Relaxed structures from a DFT study of an O vacancy near the interface of SiO2 on Si(001)

They can include metastable forms and reference structures, such as a clean host or a free molecule. Learned potentials proposed many of the starting structures, and made any amorphous part.

A periodic cell (H12O171Si332), relaxed in HSE06:
515
Lattice="12.1738 12.1738 0 -12.1738 12.1738 0 -0.3008 0.1299 29.8115" pbc="T T T"
O 0.963 8.338 0.033
O 0.981 20.51 0.013
O 5.98 6.077 0.124
Si -2.803 11.267 0.123
O 5.984 18.258 0.135
O -8.342 13.557 0.245
O 3.815 13.569 0.239
Si 2.455 8.963 0.425
Si 2.474 21.128 0.415
O -1.773 22.407 0.359
O -1.74 10.123 0.514
Si 4.49 5.562 0.647
Si 7.073 10.561 0.614
Si -9.891 13.103 0.564
Si 2.265 13.112 0.566
Si 4.494 17.732 0.648
Si -0.455 19.895 0.622
Si -4.708 6.638 0.698
Si -0.452 7.691 0.656
Si -5.044 10.58 0.65
Si -6.866 14.097 0.722
Si 5.3 14.091 0.711
Si -4.708 18.794 0.691
Si -0.245 3.941 0.774
O 9.741 12.62 0.784
Si -0.267 16.121 0.764
Si -2.597 3.371 0.939
Si -2.609 15.481 0.92
O -2.309 12.516 1.004
Si -9.838 10.987 1.694
Si 2.32 10.994 1.705
Si 3.52 7.35 1.833
Si 3.523 19.517 1.835
Si -1.303 21.707 1.802
Si 7.191 8.601 1.928
Si -1.263 9.445 1.947
Si 6.102 12.243 1.932
Si -6.05 12.259 1.948
Si 1.129 2.441 1.962
Si -0.063 5.896 2.019
Si -4.966 8.607 1.953
Si 1.119 14.634 1.966
Si -0.082 18.094 2.001
Si -3.753 5.019 2.091
Si 9.637 13.569 2.125
Si -7.348 15.919 2.078
Si 4.833 15.914 2.075
Si -3.761 17.152 2.062
Si -2.509 13.583 2.228
Si 0.494 22.603 3.128
Si 5.325 8.015 3.247
Si 0.519 10.424 3.187
Si -7.992 11.565 3.16
Si 4.169 11.566 3.163
Si 2.926 3.147 3.328
Si 1.776 6.657 3.28
Si -6.846 8.017 3.251
Si 9.048 9.13 3.277
Si 2.929 15.327 3.325
Si 1.767 18.827 3.269
Si -0.614 1.752 3.394
Si -1.912 5.58 3.423
Si -3.131 9.102 3.35
Si 7.816 12.859 3.405
Si -5.532 16.466 3.426
Si 6.645 16.469 3.426
Si -1.926 17.746 3.402
Si -4.36 12.87 3.451
Si -0.587 13.965 3.455
Si 1.113 20.741 4.526
Si 5.99 6.189 4.648
Si 1.133 8.56 4.562
Si -7.42 9.81 4.639
Si 4.753 9.809 4.636
Si -8.623 13.4 4.569
Si 3.546 13.403 4.569
Si -1.301 3.658 4.667
Si 2.368 4.923 4.731
Si -6.182 6.188 4.653
Si -3.728 10.969 4.685
Si 8.446 10.969 4.653
Si -0.048 12.121 4.735
Si -1.295 15.863 4.696
Si 2.367 17.101 4.729
Si -2.519 19.558 4.735
Si -0.055 24.285 4.704
Si -2.515 7.363 4.788
Si -4.967 14.663 4.799
Si 7.218 14.65 4.773
Si 0.514 4.296 6.031
Si 4.203 5.535 6.047
Si -0.643 7.985 6.037
Si 2.936 9.164 5.986
Si -5.579 10.374 6.02
Si 6.601 10.377 6.004
Si 10.261 11.561 6.036
Si -10.401 12.788 6.005
Si 1.782 12.792 6.025
Si -6.84 14.013 6.027
Si 5.341 14.012 6.012
Si 0.522 16.487 6.049
Si 4.201 17.713 6.045
Si -4.366 18.935 6.045
Si -0.653 20.16 6.01
Si 2.919 21.343 5.965
Si -3.105 3.073 6.069
Si -4.373 6.744 6.068
Si -1.911 11.566 6.058
Si -3.105 15.258 6.082
Si 1.141 2.456 7.36
Si -3.742 4.904 7.406
Si -0.076 6.13 7.382
Si 3.567 7.358 7.384
Si -4.97 8.566 7.415
Si 7.204 8.57 7.405
Si -1.291 9.767 7.43
Si -9.822 10.975 7.374
Si 2.359 10.975 7.386
Si -6.188 12.202 7.383
Si 5.988 12.201 7.372
Si -2.505 13.414 7.401
Si 9.671 13.405 7.389
Si 1.142 14.637 7.37
Si -7.396 15.856 7.383
Si 4.781 15.854 7.374
Si -3.741 17.097 7.401
Si -0.076 18.321 7.382
Si 3.559 19.54 7.373
Si -1.296 21.939 7.412
Si -0.681 1.861 8.735
Si 2.955 3.081 8.733
Si -1.904 5.524 8.743
Si 1.749 6.723 8.742
Si -8.007 11.581 8.742
Si 4.176 11.58 8.745
Si -4.351 12.82 8.734
Si 7.824 12.817 8.725
Si -0.679 14.039 8.744
Si 2.96 15.256 8.734
Si 6.602 16.449 8.75
Si -5.569 16.457 8.749
Si -1.902 17.705 8.742
Si 1.748 18.907 8.741
Si -6.791 7.946 8.764
Si 5.39 7.944 8.766
Si -3.131 9.151 8.775
Si 0.533 10.403 8.764
Si -3.131 21.325 8.765
Si 0.528 22.575 8.752
Si -1.277 3.695 10.098
Si 2.37 4.899 10.105
Si -2.537 7.307 10.13
Si 1.12 8.548 10.086
Si -7.393 9.774 10.11
Si 4.783 9.77 10.112
Si -3.739 11.005 10.099
Si 8.434 11.003 10.091
Si -12.251 12.234 10.11
Si -0.076 12.236 10.117
Si -8.614 13.425 10.087
Si 3.562 13.424 10.088
Si -4.94 14.643 10.107
Si 7.233 14.636 10.104
Si -1.278 15.875 10.1
Si 2.371 17.077 10.102
Si -6.186 18.271 10.127
Si 5.985 18.271 10.121
Si -2.538 19.485 10.127
Si 1.12 20.729 10.085
Si 2.945 9.136 11.436
Si 10.257 11.631 11.447
Si -6.783 14.028 11.439
Si 5.393 14.024 11.437
Si -0.698 20.105 11.448
Si 2.945 21.316 11.434
Si -3.113 3.105 11.455
Si 0.566 4.277 11.465
Si 4.168 5.496 11.511
Si -4.361 6.679 11.499
Si -0.697 7.928 11.453
Si -5.568 10.404 11.454
Si 6.61 10.401 11.452
Si -1.916 11.632 11.454
Si -10.431 12.841 11.474
Si 1.745 12.839 11.478
Si -3.111 15.282 11.461
Si 0.567 16.452 11.465
Si 4.168 17.672 11.508
Si -4.358 18.852 11.501
Si -0.035 6.102 12.801
Si 3.527 7.344 12.847
Si -4.989 8.552 12.772
Si 7.187 8.551 12.773
Si -1.342 9.771 12.761
Si -9.845 10.966 12.756
Si 2.327 10.96 12.759
Si -6.178 12.232 12.82
Si 5.997 12.228 12.817
Si -2.496 13.477 12.818
Si 9.677 13.475 12.811
Si -7.371 15.816 12.845
Si 4.805 15.815 12.838
Si -0.037 18.279 12.797
Si 3.532 19.524 12.84
Si -1.343 21.945 12.755
Si 1.184 2.487 12.886
Si -3.731 4.863 12.908
Si 1.184 14.66 12.887
Si -3.728 17.039 12.914
Si 5.373 7.979 14.148
Si -3.189 9.203 14.103
Si 8.988 9.202 14.102
Si 0.499 10.32 14.088
Si -8.037 11.56 14.116
Si 4.14 11.556 14.112
Si 0.499 22.5 14.076
Si -0.681 1.902 14.201
Si -1.819 5.507 14.174
Si 1.733 6.689 14.246
Si -6.8 7.98 14.151
Si -4.347 12.928 14.158
Si 7.827 12.927 14.152
Si -0.679 14.075 14.209
Si -1.817 17.685 14.179
Si 1.736 18.872 14.232
Si -9.127 15.189 14.284
Si 3.05 15.189 14.277
Si -5.598 16.401 14.275
Si 6.576 16.397 14.27
Si -2.46 7.402 15.409
Si -3.803 11.069 15.426
Si 8.37 11.068 15.419
Si -0.099 12.15 15.417
Si -2.457 19.581 15.417
Si -0.103 24.326 15.406
Si -6.196 6.164 15.477
Si -7.401 9.789 15.526
Si 4.772 9.786 15.524
Si -6.196 18.344 15.48
Si 1.054 20.72 15.541
Si -1.251 3.709 15.629
Si 2.498 4.888 15.608
Si 1.05 8.536 15.556
Si -8.59 13.273 15.619
Si 3.593 13.273 15.612
Si -1.247 15.887 15.634
Si 2.504 17.072 15.586
Si -5.032 14.569 15.748
Si 7.146 14.568 15.743
Si -4.229 6.593 16.637
Si -4.23 18.778 16.643
Si -1.89 11.42 16.717
Si 10.28 11.431 16.707
Si 2.838 9.349 16.803
Si -9.338 9.354 16.8
Si -5.738 10.931 16.758
Si 6.437 10.928 16.75
Si -10.405 12.272 16.799
Si 1.785 12.273 16.796
Si -3.284 3.558 16.881
Si 0.679 4.301 16.939
Si -0.932 8.44 16.874
Si -3.288 15.738 16.88
Si 0.696 16.49 16.924
Si -0.921 20.632 16.864
Si 4.311 5.576 17.006
Si -6.651 13.218 16.997
Si 5.533 13.213 16.99
Si 4.307 17.748 16.998
O -3.866 5.072 17.12
O -3.88 17.25 17.111
O -1.436 9.938 17.241
O -1.434 22.126 17.232
O -9.849 10.819 17.303
O 2.33 10.816 17.301
O 0.391 5.752 17.615
O 0.409 17.936 17.61
H -7.37 16.526 17.703
H 4.79 16.519 17.695
O -4.324 7.634 17.888
H -2.135 12.297 17.892
H 10.036 12.31 17.881
O -4.323 19.811 17.903
O 3.094 8.423 18.143
O -5.297 10.159 18.15
O 6.875 10.161 18.146
O 3.085 20.595 18.137
O 1.027 3.323 18.201
O -10.921 12.921 18.2
O 1.3 12.935 18.2
O 1.093 15.511 18.17
O -2.951 3.092 18.416
O -0.868 7.803 18.376
O -2.955 15.292 18.421
O -0.826 20.008 18.368
Si 4.161 7.302 18.648
Si 4.154 19.474 18.639
Si -5.141 8.682 18.796
Si 7.035 8.692 18.806
Si -0.464 18.517 18.833
Si -0.474 6.321 18.851
O -6.626 8.069 18.948
O -1.785 5.415 19.04
O 5.553 8.073 18.968
Si 1.616 14.262 19.046
O -1.801 17.641 18.983
Si 1.559 2.066 19.063
Si -7.587 13.502 19.214
Si 4.626 13.484 19.217
O -9.003 14.338 19.258
O 3.226 14.35 19.266
Si -2.513 4.099 19.616
Si -2.506 16.327 19.592
O -7.863 12.011 19.827
O 4.313 11.995 19.818
O 3.728 6.712 20.121
O 3.727 18.893 20.118
O 0.421 6.343 20.174
O -4.336 8.834 20.183
O 7.843 8.867 20.19
O 5.694 14.219 20.191
O -6.558 14.287 20.19
O 0.405 18.515 20.172
O -3.788 4.594 20.444
O 0.789 14.156 20.434
O -3.766 16.826 20.442
O 0.751 1.934 20.462
O -1.464 3.318 20.523
O -1.415 15.581 20.48
H -10.054 11.012 20.635
H 2.118 10.996 20.612
O -6.094 17.912 20.819
O 6.083 17.911 20.795
H 2.41 7.951 21.085
O -3.443 11.139 21.146
Si -8.717 11.39 21.085
Si 3.451 11.379 21.071
O -1.583 13.046 21.131
O -4.178 13.626 21.074
H 2.409 20.137 21.071
Si -0.634 14.368 21.17
Si -0.647 2.154 21.251
O 8.698 11.15 21.267
O 10.596 12.996 21.33
O 8.043 13.65 21.262
Si 4.694 6.346 21.39
Si 4.709 18.531 21.378
Si -4.916 4.909 21.528
Si -4.053 9.692 21.524
Si -5.623 14.193 21.505
Si -4.899 17.098 21.533
Si 8.106 9.68 21.564
Si 6.556 14.183 21.56
Si 0.537 6.954 21.66
O -7.971 10.099 21.707
O 4.196 10.092 21.703
Si -3.059 12.613 21.654
Si 0.54 19.133 21.652
O 1.712 20.236 21.724
O 1.726 8.037 21.753
Si 9.112 12.589 21.849
O -0.848 7.675 22.04
O -5.444 15.684 22.1
O 6.667 15.695 22.115
O -0.846 19.834 22.062
O -7.126 7.696 22.201
O 5.007 7.681 22.23
O -8.814 12.524 22.238
O 3.34 12.518 22.219
O 3.99 5.211 22.292
O -5.456 9.808 22.302
O 6.7 9.76 22.334
O 4.01 17.404 22.296
O -2.995 9.005 22.51
O -3.003 21.145 22.524
O 0.76 5.692 22.645
Si -6.938 9.25 22.596
Si 5.205 9.237 22.612
O -6.304 13.253 22.642
O 0.799 17.874 22.63
O 5.843 13.243 22.675
O -0.393 14.819 22.704
O -0.369 2.666 22.759
O -4.391 5.805 22.768
O -4.391 17.988 22.785
O -2.228 4.507 23.248
Si -1.79 8.224 23.213
Si -7.82 13.309 23.231
Si 4.316 13.307 23.227
O -8.266 14.853 23.202
O 3.884 14.855 23.17
O -2.2 16.728 23.2
Si -1.787 20.39 23.232
O -3.136 12.724 23.267
O 9.012 12.639 23.477
Si 3.869 4.233 23.575
Si 3.883 16.406 23.563
Si -1.157 15.677 23.842
Si -1.167 3.484 23.904
Si -3.22 5.622 23.868
Si -3.208 17.8 23.87
O -2.42 7.004 24.075
O -2.418 19.182 24.112
Si 1.07 5.312 24.174
O -0.91 9.137 24.226
O -7.17 9.412 24.198
O 4.964 9.429 24.209
Si 1.091 17.489 24.16
O -0.908 21.317 24.233
O 2.446 4.501 24.271
O 2.467 16.684 24.268
O -0.885 12.403 24.485
O 11.353 12.398 24.493
Si -2.326 13.113 24.6
O -7.891 12.627 24.706
O 4.222 12.633 24.701
O -0.074 16.501 24.71
O -7.137 16.721 24.655
O 5.047 16.692 24.656
O -2.034 2.486 24.833
O -0.094 4.341 24.756
Si 9.904 13.062 24.76
O -2.051 14.694 24.755
O 1.163 6.67 25.026
O -10.425 11.972 24.987
O 1.683 11.997 24.98
O 1.168 18.839 25.025
O 4.799 19.22 25.148
O 4.835 7.075 25.178
O -3.789 5.124 25.284
O -3.762 17.262 25.279
Si -6.732 8.493 25.462
Si 5.437 8.541 25.481
O -5.108 8.488 25.622
O 7.061 8.584 25.632
Si -11.898 12.129 25.629
Si 0.211 12.147 25.628
Si -0.998 9.36 25.836
Si -9.042 12.27 25.786
Si 3.068 12.28 25.778
Si -0.971 21.531 25.844
Si 4.958 5.624 25.86
O -3.125 12.634 25.897
Si 4.942 17.777 25.852
O -2.585 9.402 26.114
O 9.333 12.564 26.186
O -2.551 21.577 26.155
O -0.25 10.732 26.302
O -0.203 22.894 26.312
Si 1.131 7.367 26.477
O 2.267 8.516 26.523
Si 1.149 19.538 26.476
O 2.28 20.694 26.515
O 0.363 1.283 26.592
O -0.3 8.12 26.628
Si -4.099 9.258 26.635
O 0.306 13.471 26.598
O -0.281 20.287 26.631
Si 8.102 9.278 26.665
O 3.285 11.011 26.746
Si -4.412 17.22 26.749
O -5.876 17.892 26.741
O 6.269 17.909 26.748
Si -4.436 5.072 26.753
O 3.693 5.237 26.765
O -4.704 10.749 26.823
O -8.826 11.001 26.755
O -9.224 13.559 26.756
O 2.896 13.568 26.751
O 3.681 17.378 26.758
O -7.343 8.964 26.888
O 4.812 9.008 26.902
O 7.583 10.781 26.949
Si -3.886 12.093 27.193
O -4.712 15.702 27.19
O 7.432 15.72 27.171
Si -8.831 9.473 27.27
Si 3.311 9.489 27.275
Si 8.461 12.054 27.465
Si -10.578 14.091 27.477
Si 1.547 14.095 27.481
O 1.777 3.538 27.628
O 1.398 6.192 27.579
O 1.743 15.715 27.64
O 1.411 18.371 27.583
Si 2.495 5 27.811
O -3.466 5.875 27.777
O -4.884 13.201 27.792
Si 2.49 17.164 27.815
O -3.441 18.017 27.776
O 7.434 13.233 27.879
O -4.007 8.47 28.039
O -4.01 20.605 28.034
O -2.839 11.72 28.366
Si -4.877 14.685 28.425
Si 7.321 14.737 28.441
Si -3.441 7.151 28.807
Si -3.431 19.295 28.8
O -9.141 9.379 28.857
O 3.001 9.397 28.861
O -10.876 13.385 28.904
O 1.27 13.388 28.911
H -0.161 4.31 29.173
H -6.136 10.492 29.224
H 5.921 10.465 29.228
H -0.173 16.471 29.163
O 3.174 5.169 29.273
O -1.915 7.423 29.348
O -6.267 14.774 29.264
O 5.914 14.767 29.262
O 3.182 17.336 29.271
O -1.9 19.586 29.314
O -3.61 15.005 29.367
O 8.565 15.184 29.354
Si 8.973 11.456 29.735
